Relaxed crystal structures

Sr2Ru3O10 (C2), relaxed in r2SCAN:
{"group": "C2", "cell": {"a": 10.87, "b": 5.93, "c": 6.433, "beta": 106.31}, "sites": [["Sr", "4c", 0.1689, 0, 0.647], ["Ru", "2a", 0, 0.2707, 0], ["Ru", "2a", 0, 0.7676, 0], ["Ru", "2b", 0, 0.5057, 0.5], ["O", "4c", 0.011, 0.2572, 0.3126], ["O", "4c", 0.011, 0.7748, 0.3035], ["O", "4c", 0.1182, 0.0199, 0.0319], ["O", "4c", 0.1223, 0.5158, 0.0536], ["O", "4c", 0.167, 0.5512, 0.5871]]}
